Relaxed structures: amorphous SiO2/HfO2 with an oxide layer of 50% Ac and 50% Pm

Each slab has the added oxide between SiO2 below and HfO2 above. Learned potentials melted, quenched and relaxed it. DFT then relaxed only its middle, for up to 12 steps.

A slab (Ac4Hf24O108Pm4Si24), relaxed in r2SCAN:
164
Lattice="10.5 0 0 0 10.5 0 0 0 30" pbc="T T F"
O 4.816 9.271 5.409
O 5.303 1.534 5.535
O 2.946 6.941 5.632
O 7.318 10.379 5.62
O 1.127 8.597 5.723
O 5.71 4.229 5.836
Si 5.718 0.02 5.983
O 1.994 0.681 6.052
O 5.503 6.865 6.117
Si 4.252 7.87 6.125
O 0.053 6.23 6.199
O 7.854 5.862 6.335
Si 1.434 7.113 6.318
O 9.991 10.393 6.326
Si 5.011 2.874 6.417
O 3.381 3.003 6.383
O 0.699 2.908 6.492
Si 8.499 0.38 6.632
O 8.59 2.023 6.61
Si 6.28 5.552 6.623
Si 1.025 9.971 6.551
Si 2.096 2.129 6.808
Si 9.253 5.872 7.167
Si 9.8 2.844 7.34
O 5.594 0.103 7.606
O 3.852 8.416 7.592
O 9.397 4.352 7.706
O 1.685 7.072 7.937
O 5.571 2.79 7.962
O 1.512 9.627 8.081
O 8.112 10.235 8.075
O 6.005 5.307 8.224
O 2.183 1.842 8.413
O 9.069 6.907 8.431
Si 2.499 8.381 8.473
O 10.091 1.973 8.676
Si 6.66 10.375 8.788
Si 5.738 3.947 9.101
O 6.341 8.97 9.549
Si 1.002 1.955 9.554
O 6.284 0.961 9.903
O 6.985 3.423 10.011
Si 8.823 6.762 10.032
O 2.717 8.499 10.023
O 4.557 4.306 10.154
O 1.338 3.35 10.323
O 7.208 6.532 10.346
O 1.194 0.745 10.573
O 8.709 8.332 10.647
Si 7.024 8.109 10.72
O 9.741 5.75 10.845
Si 6.859 2.092 10.946
O 4.313 6.863 11.188
Pm 3.686 1.081 11.269
Si 4.328 5.263 11.504
Si 3.271 8.107 11.507
O 8.149 1.567 11.716
Si 1.742 3.656 11.905
O 2.84 4.86 11.975
O 3.923 9.53 12.045
O 5.717 2.14 12.094
O 6.45 8.432 12.162
Ac 10.012 10.316 12.229
Si 9.68 5.225 12.431
O 2.462 2.354 12.507
O 0.335 4.091 12.585
O 5.507 5.021 12.594
O 2.168 7.764 12.579
O 8.178 4.544 12.661
O 9.849 6.425 13.434
Si 6.841 4.913 13.547
Si 6.819 8.944 13.645
Hf 7.3 1.796 13.807
O 6.383 0.011 13.861
O 8.394 8.86 13.915
O 9.136 1.363 14.039
O 0.908 10.276 13.967
O 6.988 6.204 14.483
Ac 2.781 9.075 14.495
O 6.668 3.622 14.561
O 5.803 8.446 14.846
Pm 9.24 7.182 15.379
O 7.136 1.322 15.935
Ac 10.262 0.548 16.036
O 3.29 7.083 15.964
O 4.34 0.294 16.078
O 0.722 5.633 16.12
O 0.751 8.472 16.13
Pm 5.41 6.542 16.223
Hf 6.235 10.043 16.197
O 1.978 1.486 16.366
O 8.368 5.304 16.765
O 7.938 9.03 16.797
Si 3.427 1.336 16.959
Pm 7.159 3.283 17.106
O 9.486 2.755 17.16
Hf 1.667 7.062 17.152
O 4.302 2.713 17.309
Hf 10.078 4.636 17.379
O 5.339 8.411 17.418
O 5.735 5.172 18.323
O 3.307 0.464 18.397
O 10.406 6.724 18.358
O 2.777 5.57 18.502
O 9.619 10.442 18.461
O 6.242 10.453 18.51
Hf 8.063 9.388 18.802
Hf 3.908 3.919 18.926
O 2.572 8.179 18.882
Hf 4.349 9.198 18.913
O 7.363 2.492 19.236
O 2.167 2.918 19.372
O 9.872 4.344 19.353
O 7.904 7.51 19.586
Ac 9.805 1.913 19.853
Hf 9.686 6.143 20.115
Hf 6.292 6.23 20.061
O 4.826 7.697 20.145
Hf 6.231 1.254 20.192
O 4.627 2.519 20.198
Hf 2.878 6.643 20.206
Hf 2.813 1.284 20.251
O 7.889 0.05 20.626
O 4.408 5.231 20.634
O 4.496 10.441 20.648
O 1.146 0.344 20.69
O 7.892 5.241 20.75
O 1.096 5.831 20.759
O 2.777 1.32 22.332
O 6.272 1.316 22.334
O 9.777 1.315 22.338
O 2.779 6.57 22.34
O 6.274 6.566 22.343
O 9.774 6.566 22.343
O 2.771 4.043 22.535
O 6.273 4.042 22.534
O 9.777 4.039 22.533
O 2.773 9.294 22.538
O 6.275 9.289 22.533
O 9.774 9.29 22.529
Hf 1.024 5.154 22.827
Hf 4.523 5.156 22.828
Hf 8.026 5.156 22.825
Hf 1.023 10.406 22.819
Hf 4.526 10.404 22.82
Hf 8.024 10.405 22.819
Hf 2.774 2.567 23.919
Hf 6.272 2.569 23.918
Hf 9.775 2.569 23.92
Hf 2.774 7.82 23.924
Hf 6.275 7.818 23.924
Hf 9.775 7.822 23.922
O 1.032 1.274 24.292
O 4.526 1.274 24.292
O 8.017 1.277 24.29
O 4.52 3.714 24.348
O 8.026 3.716 24.345
O 1.03 6.526 24.296
O 4.524 6.523 24.302
O 8.026 6.526 24.298
O 1.02 8.967 24.346
O 4.526 8.963 24.346
O 8.025 8.967 24.346
O 1.022 3.714 24.352

A slab (Ac4Hf24O108Pm4Si24), relaxed in r2SCAN:
164
Lattice="10.5 0 0 0 10.5 0 0 0 30" pbc="T T F"
O 3.835 1.949 5.449
O 5.42 7.312 5.447
O 4.566 9.791 5.531
O 7.179 9.641 5.609
O 4.214 4.76 5.696
O 2.009 0.063 5.882
O 0.617 8.298 5.939
O 9.753 10.49 5.94
O 2.869 7.014 5.986
Si 5.799 8.831 6.013
Si 3.579 0.453 6.092
O 0.619 5.64 6.075
Si 4.319 6.324 6.191
O 7.817 1.751 6.298
Si 3.627 3.347 6.294
Si 8.202 0.136 6.421
Si 0.658 9.84 6.437
O 2.006 3.444 6.472
Si 1.352 7.005 6.535
O 9.778 3.491 6.582
Si 0.667 4.243 6.905
Si 8.435 2.931 7.282
O 5.976 8.555 7.606
O 3.978 0.544 7.67
O 4.425 3.103 7.69
O 7.401 4.099 7.805
O 4.625 6.351 7.793
O 0.725 9.852 8.046
O 8.092 10.269 8.015
O 1.272 7.04 8.168
Si 4.677 1.736 8.528
O 0.771 4.534 8.503
O 8.822 2.155 8.649
Si 5.634 7.336 8.619
O 6.238 1.427 8.852
Si 7.788 0.97 9.064
O 6.863 6.361 9.069
Si 7.497 4.903 9.202
O 9.052 5.143 9.47
Si 1.15 9.853 9.594
Si 1.288 7.111 9.774
Si 10.481 4.611 9.891
O 5.088 8.185 9.861
O 3.904 1.833 9.984
O 2.752 9.713 9.979
O 0.49 0.693 10.152
O 0.52 8.479 10.23
O 2.809 7.148 10.269
O 6.912 4.064 10.419
O 7.973 0.626 10.626
O 0.648 5.896 10.649
Si 3.675 8.479 10.557
O 0.158 3.294 10.773
Si 0.446 1.801 11.327
Si 3.559 2.056 11.577
O 3.785 3.622 11.878
O 1.934 1.734 11.967
Si 7.29 4.218 12.025
O 4.063 8.576 12.116
Si 8.135 1.163 12.175
O 8.62 5.015 12.341
O 9.764 1.4 12.352
O 7.368 2.602 12.426
O 5.946 4.934 12.611
O 4.259 1.143 12.677
O 3.354 5.937 12.747
Si 4.371 4.657 12.996
O 7.478 0.18 13.245
Si 3.573 7.467 13.283
Ac 10.484 6.199 13.444
O 2.163 8.125 13.691
Pm 6.881 8.542 14.031
Pm 2.628 10.405 14.051
O 4.842 7.333 14.252
O 8.94 7.721 14.269
O 4.392 4.154 14.512
Ac 5.886 1.982 14.659
O 4.552 10.234 15.089
O 7.479 3.678 15.208
O 0.113 4.301 15.425
O 1.259 0.622 15.611
O 0.801 6.646 15.671
O 6.6 8.19 16.164
Pm 4.712 6.011 16.298
Hf 8.845 4.056 16.444
Si 1.069 5.252 16.456
O 6.457 0.74 16.59
Pm 9.489 7.909 16.586
O 2.652 4.908 16.72
O 3.772 7.967 16.936
Hf 5.272 9.54 16.867
O 8.414 5.898 17.006
O 9.173 10.126 16.981
Hf 0.194 0.867 17.219
O 9.198 2.298 17.361
O 0.481 4.91 17.946
O 0.756 7.544 18.099
Hf 7.603 0.882 18.298
O 1.318 2.366 18.391
O 3.918 10.095 18.402
O 3.901 2.67 18.547
O 5.234 5.967 18.481
O 1.317 10.076 18.491
Hf 2.597 8.261 18.558
O 6.522 9.63 18.569
O 6.908 2.735 18.667
Hf 2.46 4.174 18.814
Hf 2.74 1.072 19.238
O 2.632 6.244 19.225
Ac 7.524 6.564 19.289
O 9.336 0.602 19.404
O 9.431 8.05 19.827
O 9.292 5.288 19.945
Hf 0.429 6.415 19.869
Hf 5.419 2.837 20.093
Ac 9.774 3.003 20.061
O 3.97 8.185 20.103
Hf 0.009 9.684 20.213
Hf 5.317 9.769 20.224
Hf 4.492 6.161 20.347
O 3.831 4.287 20.384
O 6.68 1.002 20.52
O 1.247 4.495 20.506
O 4.171 1.062 20.576
O 1.404 8.174 20.622
O 1.314 0.929 20.689
O 6.388 4.646 20.658
O 6.431 8.088 20.747
O 0.121 2.808 22.293
O 5.366 2.824 22.291
O 0.124 6.311 22.294
O 5.37 6.314 22.291
O 0.118 9.817 22.287
O 5.368 9.811 22.284
O 2.645 2.818 22.491
O 7.894 2.817 22.486
O 2.648 6.315 22.487
O 7.9 6.311 22.481
O 2.645 9.816 22.479
O 7.892 9.813 22.49
Hf 1.53 1.065 22.773
Hf 6.782 1.065 22.773
Hf 1.532 4.566 22.779
Hf 6.779 4.566 22.776
Hf 1.532 8.066 22.771
Hf 6.781 8.06 22.772
Hf 4.116 2.817 23.877
Hf 9.366 2.813 23.875
Hf 4.117 6.316 23.877
Hf 9.365 6.311 23.874
Hf 4.116 9.815 23.867
Hf 9.368 9.812 23.872
O 0.159 1.06 24.247
O 5.408 1.067 24.239
O 0.159 4.561 24.248
O 0.159 8.068 24.241
O 5.41 8.066 24.244
O 2.969 1.064 24.298
O 8.219 1.066 24.3
O 2.968 4.569 24.308
O 5.41 4.568 24.251
O 8.218 4.566 24.302
O 2.969 8.069 24.298
O 8.219 8.058 24.3

A slab (Ac4Hf24O108Pm4Si24), relaxed in r2SCAN:
164
Lattice="10.5 0 0 0 10.5 0 0 0 30" pbc="T T F"
O 3.696 0.195 5.385
O 1.957 2.213 5.423
O 0.95 10.071 5.472
O 6.264 9.827 5.585
Si 2.177 0.62 5.845
O 9.173 5.46 5.849
O 7.103 7.134 5.758
O 8.821 9.131 5.768
O 6.562 4.452 5.853
O 1.336 4.87 5.939
O 0.394 7.495 6.1
Si 5.102 0.3 6.242
O 3.919 3.954 6.198
Si 7.304 8.705 6.213
Si 2.313 3.588 6.289
Si 7.601 5.665 6.295
Si 10.387 9.056 6.256
O 5.554 1.892 6.361
Si 0.138 5.901 6.45
Si 5.445 3.518 6.655
O 2.238 0.575 7.454
O 4.855 10.169 7.726
O 2.057 3.175 7.837
O 6.982 8.707 7.827
O 10.259 9.547 7.799
O 7.612 5.646 7.918
O 0.058 5.784 8.064
O 5.776 3.847 8.245
Si 1.889 1.726 8.521
O 4.657 7.613 8.631
Si 5.565 8.991 8.591
O 2.083 7.445 8.79
O 0.335 1.472 8.917
Si 6.919 4.729 9.049
Si 10.296 10.442 9.127
Si 1.046 6.267 9.243
Si 3.389 7.84 9.668
O 2.819 1.516 9.812
O 2.009 5.068 9.815
O 8.948 0.21 10.017
O 6.199 9.463 9.976
O 6.235 5.871 10.1
O 3.411 9.404 10.16
O 0.617 9.502 10.199
O 0.063 6.904 10.338
O 7.087 3.724 10.38
Si 3.363 0.401 10.856
O 3.473 6.838 10.96
Si 2.956 5.298 11.134
O 4.933 0.908 11.164
Si 0.113 8.276 11.201
Si 6.02 4.723 11.26
O 4.351 4.381 11.351
Si 6.002 10.2 11.365
O 9.015 8.632 11.633
Si 8.903 10.34 11.633
O 7.364 0.222 12.037
O 2.737 0.558 12.305
O 1.925 4.922 12.332
O 5.36 9.04 12.297
O 1.026 8.195 12.471
O 9.641 5.756 12.594
O 9.96 0.322 12.705
O 6.557 4.955 12.748
Si 0.502 5.2 13.18
Pm 7.803 6.891 13.18
Ac 4.049 2.439 13.691
O 0.165 3.721 13.848
Pm 1.374 9.93 13.837
Si 4.949 9.205 13.861
O 5.096 0.247 14.337
O 3.507 8.632 14.306
O 1.044 6.088 14.426
O 1.929 1.806 14.62
O 5.981 8.144 14.592
O 3.779 5.463 14.735
Si 0.917 2.957 15.111
Ac 7.946 3.457 15.143
O 8.215 6.128 15.196
Si 2.287 5.584 15.329
O 5.364 2.67 15.707
O 7.807 1.163 15.809
Hf 4.416 7.341 15.826
O 1.873 4.078 15.877
O 10.191 2.491 16.018
O 0.679 9.656 16.006
O 2.492 6.748 16.429
Pm 5.92 0.457 16.576
O 5.737 6.164 16.699
Pm 9.599 0.383 16.859
Hf 7.684 6.644 17.027
O 8.086 8.686 17.089
O 4.56 8.907 17.075
O 7.715 4.484 17.378
Ac 4.613 3.924 17.779
Ac 1.249 8.243 18.002
O 9.345 7.015 18.599
O 6.554 2.239 18.666
O 2.479 4.819 18.667
O 9.821 1.974 18.76
O 2.889 2.21 18.767
O 6.423 10.034 18.761
O 10.064 4.506 18.919
O 3.295 7.261 18.884
O 6.519 7.357 18.897
Hf 8.289 3.414 19
O 9.958 9.816 19.022
Hf 8.12 8.737 19.21
Hf 4.599 8.763 19.176
O 2.784 9.86 19.172
Hf 1.222 3.413 19.299
O 4.827 4.991 20.014
Hf 6.378 0.946 20.34
Hf 3.132 0.967 20.34
O 7.949 4.88 20.313
Hf 2.928 5.957 20.325
Hf 9.921 6.003 20.349
Hf 9.746 0.802 20.427
Hf 6.355 6.134 20.488
O 1.088 7.224 20.599
O 4.776 10.198 20.629
O 8.066 10.186 20.684
O 1.158 1.801 20.777
O 8.228 2.203 20.816
O 4.736 2.17 20.875
O 1.234 4.642 20.854
O 8.263 7.417 20.886
O 4.739 7.454 20.916
O 2.937 0.978 22.515
O 6.441 0.978 22.515
O 9.94 0.978 22.516
O 2.944 6.229 22.515
O 6.446 6.228 22.512
O 9.941 6.227 22.514
O 2.945 3.506 22.715
O 6.447 3.507 22.712
O 9.944 3.506 22.713
O 2.944 8.757 22.709
O 6.443 8.756 22.706
O 9.944 8.756 22.709
Hf 1.193 2.394 23.001
Hf 4.697 2.396 22.999
Hf 8.194 2.394 23.001
Hf 1.194 7.645 22.996
Hf 4.693 7.645 22.995
Hf 8.194 7.644 22.994
Hf 2.945 4.98 24.101
Hf 6.447 4.983 24.099
Hf 9.944 4.98 24.101
Hf 2.943 10.232 24.099
Hf 6.442 10.229 24.098
Hf 9.942 10.23 24.099
O 1.191 1.026 24.473
O 4.691 1.027 24.471
O 8.192 1.027 24.476
O 1.194 3.834 24.529
O 4.698 3.836 24.526
O 8.195 3.837 24.526
O 1.195 6.275 24.47
O 4.697 6.276 24.468
O 8.194 6.279 24.472
O 1.193 9.085 24.521
O 4.694 9.085 24.522
O 8.191 9.086 24.518

A slab (Ac4Hf24O108Pm4Si24), relaxed in r2SCAN:
164
Lattice="10.5 0 0 0 10.5 0 0 0 30" pbc="T T F"
O 8.274 3.358 5.392
O 6.327 1.685 5.473
O 5.627 4.313 5.708
O 10.084 5.055 5.801
O 4.597 10.316 5.833
O 1.891 0.118 5.932
Si 6.782 3.162 5.964
O 0.167 2.249 6.107
Si 9.652 3.538 6.248
O 9.786 10.264 6.233
O 1.067 7.062 6.254
O 9.02 7.674 6.274
O 7.184 9.766 6.336
Si 5.993 0.391 6.401
O 3.303 5.57 6.549
O 3.271 8.268 6.473
Si 0.534 0.724 6.636
Si 10.114 6.482 6.612
Si 3.222 9.884 6.554
Si 8.67 9.215 6.764
Si 4.653 4.762 6.973
Si 2.508 6.942 6.966
O 6.888 3.154 7.592
O 4.352 3.371 7.81
O 9.363 3.619 7.831
O 5.704 0.952 7.925
O 5.41 5.811 7.939
O 3.261 10.345 8.106
O 9.987 6.098 8.204
O 0.81 0.624 8.265
Si 5.638 2.513 8.398
O 8.748 9.251 8.386
O 2.224 7.022 8.558
Si 9.175 4.836 8.87
O 6.569 7.898 8.883
O 7.698 5.417 9.134
Si 6.348 6.304 9.139
Si 2.168 0.381 9.155
Si 7.698 8.9 9.609
O 1.87 9.437 9.945
O 5.979 2.46 9.972
Si 2.125 7.834 9.966
O 6.911 10.292 10.069
O 2.688 1.47 10.204
O 9.582 4.299 10.303
O 5.742 6.026 10.641
Si 6.262 1.054 10.817
O 0.85 7.203 10.783
O 3.487 7.456 10.761
O 8.411 8.205 10.856
O 4.853 0.776 11.546
Si 4.73 6.922 11.642
Si 3.309 1.311 11.739
Ac 7.871 4.532 11.804
O 7.381 1.616 11.89
O 1.934 5.024 11.87
Si 0.917 6.251 12.109
O 5.575 8.25 12.068
O 3.324 2.832 12.394
O 9.919 5.798 12.574
O 2.454 0.375 12.677
O 9.636 0.308 12.754
Pm 9.624 8.436 12.764
Si 2.167 3.834 12.943
Si 8.101 0.672 13.04
O 4.423 6.115 12.964
O 7.372 9.689 13.11
O 0.748 3.082 13.241
O 1.298 7.295 13.304
Si 5.986 8.896 13.489
O 8.027 4.407 14.168
O 4.825 9.697 14.225
Pm 1.02 0.982 14.273
O 7.784 1.36 14.435
O 2.412 4.511 14.426
O 6.39 7.708 14.578
Pm 10.159 4.516 14.734
O 8.954 7.541 14.725
Ac 3.293 7.311 14.816
O 10.095 10.026 15.359
Si 7.678 7.929 15.61
O 2.188 9.738 15.646
O 9.935 2.402 15.83
O 4.692 2.804 15.812
Ac 6.422 4.439 15.966
Hf 8.65 0.811 16.14
O 2.158 1.942 16.221
Ac 4.357 0.371 16.27
Hf 3.098 3.832 16.268
O 4.195 5.491 16.342
O 7.616 9.407 16.316
O 0.88 7.366 16.65
O 7.54 6.817 16.847
O 0.9 4.784 16.855
O 4.279 8.324 16.894
Hf 0.705 9.348 16.866
O 7.21 1.897 17.035
Si 0.799 6.165 17.724
O 10.032 0.45 17.835
Pm 0.619 2.518 17.929
O 2.756 3.602 18.362
O 2.374 9.416 18.411
O 6.135 4.067 18.46
O 9.619 8.684 18.504
O 9.919 6.074 18.621
O 9.044 3.287 18.652
O 2.089 6.392 18.741
Hf 7.995 7.574 18.679
Hf 3.898 7.879 18.663
Hf 7.075 2.315 18.909
O 6.057 8.354 18.869
O 5.464 0.947 19.035
O 4.357 6.179 19.781
O 7.91 0.737 19.914
O 0.829 1.059 19.95
Hf 2.72 4.738 19.931
O 7.699 6.064 19.947
Hf 9.646 10.187 19.86
Hf 9.324 4.664 20.008
Hf 6.172 9.947 20.095
Hf 5.927 5.014 20.16
Hf 2.245 10.251 20.202
O 0.776 4.075 20.386
O 7.949 8.834 20.538
O 4.168 9.165 20.458
O 0.8 9.014 20.631
O 7.584 3.591 20.656
O 4.343 3.715 20.651
O 2.529 4.878 22.232
O 6.03 4.882 22.233
O 9.521 4.882 22.234
O 2.528 10.127 22.227
O 6.029 10.13 22.229
O 9.52 10.131 22.228
O 2.532 2.352 22.423
O 6.033 2.354 22.428
O 9.531 2.355 22.426
O 2.531 7.601 22.425
O 6.031 7.603 22.429
O 9.53 7.604 22.426
Hf 0.782 3.467 22.714
Hf 4.282 3.467 22.714
Hf 7.781 3.472 22.717
Hf 0.782 8.715 22.71
Hf 4.283 8.716 22.711
Hf 7.781 8.721 22.714
Hf 2.532 0.879 23.81
Hf 6.032 0.881 23.814
Hf 9.53 0.882 23.812
Hf 2.531 6.13 23.814
Hf 6.032 6.131 23.818
Hf 9.53 6.132 23.817
O 0.783 2.027 24.239
O 4.281 2.026 24.24
O 7.782 2.029 24.241
O 0.78 4.836 24.185
O 4.281 4.836 24.188
O 7.779 4.838 24.196
O 0.782 7.278 24.24
O 4.281 7.278 24.242
O 7.782 7.28 24.243
O 0.779 10.086 24.18
O 4.28 10.085 24.182
O 7.779 10.087 24.19

A slab (Ac4Hf24O108Pm4Si24), relaxed in r2SCAN:
164
Lattice="10.5 0 0 0 10.5 0 0 0 30" pbc="T T F"
O 10.432 10.447 5.226
O 2.629 0.649 5.327
O 0.204 5.222 5.324
O 7.85 9.579 5.349
O 2.8 4.302 5.444
O 0.784 2.546 5.504
O 8.093 5.905 5.515
O 5.471 4.987 5.556
O 6.049 7.687 5.708
O 9.876 7.841 5.678
O 5.212 10.276 5.723
Si 1.084 0.961 5.808
Si 1.238 4.073 5.905
Si 9.383 9.387 5.919
O 4.524 2.376 6.039
Si 6.55 6.152 6.022
Si 9.622 6.257 6.024
Si 4.257 4.004 6.139
Si 6.425 9.243 6.107
Si 4.026 0.804 6.195
O 1.032 0.646 7.395
O 1.184 4.244 7.517
O 9.28 9.691 7.524
O 6.723 6.075 7.617
O 9.85 6.064 7.643
O 3.598 0.367 7.729
O 4.113 4.438 7.696
O 6.734 9.429 7.709
Si 2.177 0.593 8.518
Si 0.467 5.274 8.537
Si 8.024 10.09 8.473
O 7.815 1.216 8.563
O 5.628 2.714 8.843
Si 4.783 4.069 9.122
Si 6.3 6.537 9.053
O 5.046 7.596 9.065
O 1.517 6.322 9.236
O 2.321 1.89 9.427
O 1.633 9.878 9.409
Si 6.825 1.975 9.695
O 7.64 7.193 9.652
O 10.466 4.352 9.769
O 5.733 5.2 9.763
O 8.131 9.606 10.04
O 3.674 3.856 10.283
O 7.668 3.069 10.533
Si 4.542 7.968 10.566
O 3.662 9.307 10.748
O 6.077 0.976 10.804
Si 2.844 2.57 10.776
Si 1.914 6.655 10.785
Si 7.575 8.256 10.869
Si 2.045 9.523 10.93
O 3.526 6.76 11.009
O 1.313 8.094 11.243
Si 0.467 4.194 11.316
O 5.978 8.16 11.336
O 1.556 3.027 11.622
O 7.815 5.614 11.632
Si 8.12 4.076 11.748
O 3.714 1.634 11.752
O 1.22 5.565 11.752
O 1.474 0.056 11.989
O 9.677 3.762 12.118
Si 5.146 0.964 12.162
O 8.386 8.27 12.243
Pm 9.677 10.197 12.461
O 4.802 10.078 12.932
O 8.209 1.208 12.965
O 7.394 3.734 13.172
O 5.686 1.91 13.353
Pm 6.9 6.341 13.59
O 4.9 7.471 13.746
Si 7.257 2.206 13.756
Si 4.641 9.009 14.162
Ac 2.108 1.295 14.447
O 10.458 10.234 14.474
O 3.191 9.115 14.937
O 0.352 2.724 15.036
O 7.422 2.211 15.343
O 6.047 4.968 15.277
O 10.186 5.603 15.4
O 5.652 9.397 15.372
O 2.88 3.924 15.467
O 7.736 7.322 15.51
Ac 3.939 6.109 15.824
Ac 10.485 8.119 15.815
O 3.974 1.083 15.983
Hf 0.988 4.279 16.143
Pm 9.497 1.277 16.285
Pm 5.314 2.867 16.419
O 8.571 9.645 16.512
O 1.283 0.681 16.803
Ac 8.125 5.16 16.786
Hf 6.943 8.695 16.799
Hf 3.895 9.834 16.898
O 1.745 6.194 16.991
O 10.079 3.563 17.47
O 4.836 7.908 17.474
O 2.058 8.799 17.593
O 7.164 3.16 17.772
O 4.714 4.79 17.759
O 5.822 10.399 17.787
O 10.046 7.32 18.111
O 9.783 0.265 18.443
O 7.234 7.209 18.36
O 2.048 3.798 18.603
Hf 1.307 0.094 18.684
O 3.352 0.226 18.751
Hf 1.625 7.141 18.772
O 4.975 2.561 19.225
Hf 5.292 7.087 19.341
Hf 0.067 3.665 19.408
Hf 3.777 4.212 19.388
O 8.616 4.984 19.443
O 3.39 6.332 19.414
Hf 5.136 0.524 19.572
Hf 7.165 3.321 19.673
Hf 8.931 7.069 19.654
O 8.959 2.413 19.786
O 0.641 5.653 19.944
Hf 8.716 0.331 20.035
O 1.019 1.804 19.971
O 0.964 8.882 19.987
O 5.533 8.993 20.032
O 6.154 5.326 20.101
O 8.265 8.904 20.189
O 6.907 1.227 20.315
O 4.805 7.144 21.505
O 10.104 3.751 21.648
O 4.582 4.001 21.552
O 9.897 7.142 21.635
O 9.964 0.203 21.655
O 1.992 7.23 21.718
O 4.804 0.265 21.775
O 2.069 3.768 21.777
O 2.009 0.112 21.863
Hf 1.169 1.976 22.005
Hf 0.962 5.431 22.024
Hf 5.995 8.925 22.011
O 7.264 3.469 22.067
Hf 0.88 8.927 22.088
Hf 6.205 5.295 22.195
O 7.24 7.321 22.238
O 7.315 10.337 22.663
Hf 3.479 7.203 23.132
Hf 6.116 1.774 23.153
Hf 8.843 3.655 23.251
Hf 3.598 3.904 23.286
Hf 8.901 6.996 23.289
Hf 3.531 0.017 23.385
Hf 9.076 0.317 23.384
O 2.755 1.981 23.456
O 10.339 1.98 23.531
O 10.149 5.407 23.593
O 2.335 5.521 23.622
O 4.827 5.733 23.569
O 4.774 8.74 23.581
O 7.709 5.347 23.712
O 2.224 8.864 23.694
O 9.747 8.892 23.737
O 7.926 1.927 24.093
O 5.287 3.26 24.073
O 5.056 0.707 24.393

A slab (Ac4Hf24O108Pm4Si24), relaxed in r2SCAN:
164
Lattice="10.5 0 0 0 10.5 0 0 0 30" pbc="T T F"
O 8.019 7.15 5.438
O 6.321 9.27 5.544
O 5.318 6.712 5.69
O 4.869 4.063 5.831
O 8.17 0.663 5.894
Si 6.573 7.713 6.016
O 5.598 1.404 6.066
O 0.346 6.641 6.086
O 3.066 2.214 6.244
Si 6.651 0.181 6.33
O 2.818 5.676 6.337
Si 4.449 5.534 6.431
O 0.367 1.914 6.482
Si 9.285 6.987 6.477
Si 4.62 2.615 6.563
O 8.524 3.012 6.663
Si 9.27 1.555 6.759
O 1.88 10.378 6.809
Si 1.857 1.486 7.041
Si 1.638 6.504 7.087
O 9.398 8.479 7.129
O 8.886 5.684 7.359
O 2.342 7.92 7.407
O 6.735 7.722 7.636
Si 8.494 4.187 7.775
O 6.513 10.289 7.929
O 4.791 5.529 8.026
Si 1.972 9.331 8.042
O 9.37 0.597 8.082
O 4.869 2.918 8.165
Si 9.541 9.507 8.385
O 7.057 4.287 8.476
O 2.27 1.735 8.629
O 1.124 5.967 8.554
Si 6.81 8.898 8.746
O 9.59 3.572 8.803
Si 5.484 4.293 8.82
O 0.569 9.319 8.879
O 3.149 9.835 9.034
O 8.326 9.016 9.372
O 7.236 2.09 9.87
O 5.834 8.636 9.96
Si 8.805 2.728 10.133
Si 1.016 6.523 10.132
Si 2.874 1.645 10.173
O 4.509 1.488 10.322
O 10.043 7.036 10.323
O 5.419 4.006 10.406
O 2.078 7.835 10.495
O 9.72 1.51 10.579
Si 2.829 9.292 10.556
Si 5.849 2.391 10.699
O 2.186 0.289 11.035
Ac 7.971 6.309 11.014
O 2.534 2.952 11.055
O 1.382 5.265 11.104
O 8.497 3.939 11.172
Si 5.658 8.789 11.605
O 4.006 9.081 11.665
Si 1.652 3.94 12.035
O 6.414 10.113 12.13
O 6.116 7.406 12.175
O 6.178 2.233 12.267
Pm 10.461 0.665 12.475
O 0.476 2.983 12.589
Si 6.774 0.907 13.095
O 9.094 6.119 13.071
O 8.385 1.131 13.204
O 0.243 8.979 13.199
O 2.307 4.548 13.415
Ac 8.863 3.701 13.665
Ac 2.652 8.692 14.049
Hf 9.651 7.587 14.276
O 6.043 0.94 14.487
O 1.216 6.734 14.458
O 7.689 8.072 14.525
Si 1.641 5.183 14.797
O 4.967 8.67 14.918
O 0.31 4.353 15.288
O 1.569 0.675 15.372
Si 6.347 7.964 15.464
O 7.94 4.106 15.722
O 10.06 9.433 15.922
O 2.689 5.163 16.023
O 9.377 6.719 16.154
O 6.013 6.579 16.257
O 2.113 8.87 16.354
Si 0.986 10.084 16.442
Pm 5.334 0.192 16.451
Pm 5.964 4.295 16.784
O 6.809 8.893 16.78
O 4.521 2.479 16.904
Hf 9.438 4.79 17.018
Ac 2.035 2.635 17.248
Hf 8.928 8.382 17.326
O 9.896 2.812 17.504
Pm 2.471 6.987 17.639
O 0.831 0.278 17.931
O 6.834 1.702 17.953
O 7.727 5.088 18.123
O 0.489 5.483 18.249
O 4.436 5.672 18.252
O 0.192 8.073 18.317
O 4.226 8.301 18.256
O 3.975 0.368 18.359
O 8.512 10.07 18.404
Hf 8.747 1.63 18.644
Hf 5.863 7.246 18.608
O 7.884 7.589 18.873
Hf 5.045 1.97 19.047
O 3.292 3.131 19.316
O 5.808 3.704 19.676
Hf 0.393 6.726 19.923
O 2.132 8.453 19.893
Hf 3.958 9.618 19.95
Hf 0.687 9.886 19.94
O 8.506 2.988 19.975
Hf 4.026 4.817 20.045
O 5.924 8.739 20.03
Hf 7.617 4.671 20.096
Hf 7.96 9.232 20.208
O 9.363 0.538 20.435
O 2.314 5.901 20.382
O 5.842 6.064 20.432
O 2.306 0.459 20.507
O 5.541 0.743 20.502
O 9.265 5.81 20.552
O 9.74 8.424 20.569
O 0.568 4.668 22.163
O 4.063 4.67 22.165
O 7.572 4.672 22.165
O 0.563 9.919 22.157
O 4.073 9.92 22.159
O 7.567 9.922 22.158
O 0.571 1.947 22.346
O 4.066 1.948 22.351
O 7.569 1.947 22.351
O 0.569 7.194 22.355
O 4.068 7.196 22.353
O 7.566 7.197 22.354
Hf 2.318 0.83 22.637
Hf 5.817 0.831 22.639
Hf 9.319 0.828 22.638
Hf 2.317 6.077 22.648
Hf 5.816 6.08 22.645
Hf 9.317 6.078 22.648
Hf 0.57 3.412 23.744
Hf 4.067 3.413 23.746
Hf 7.571 3.413 23.744
Hf 0.568 8.663 23.742
Hf 4.069 8.665 23.742
Hf 7.567 8.668 23.743
O 2.313 4.704 24.121
O 5.818 4.706 24.116
O 9.322 4.706 24.122
O 2.315 9.954 24.105
O 5.82 9.96 24.114
O 9.317 9.957 24.113
O 2.317 2.26 24.171
O 5.817 2.266 24.167
O 9.321 2.263 24.164
O 2.32 7.514 24.174
O 5.816 7.517 24.171
O 9.316 7.516 24.171
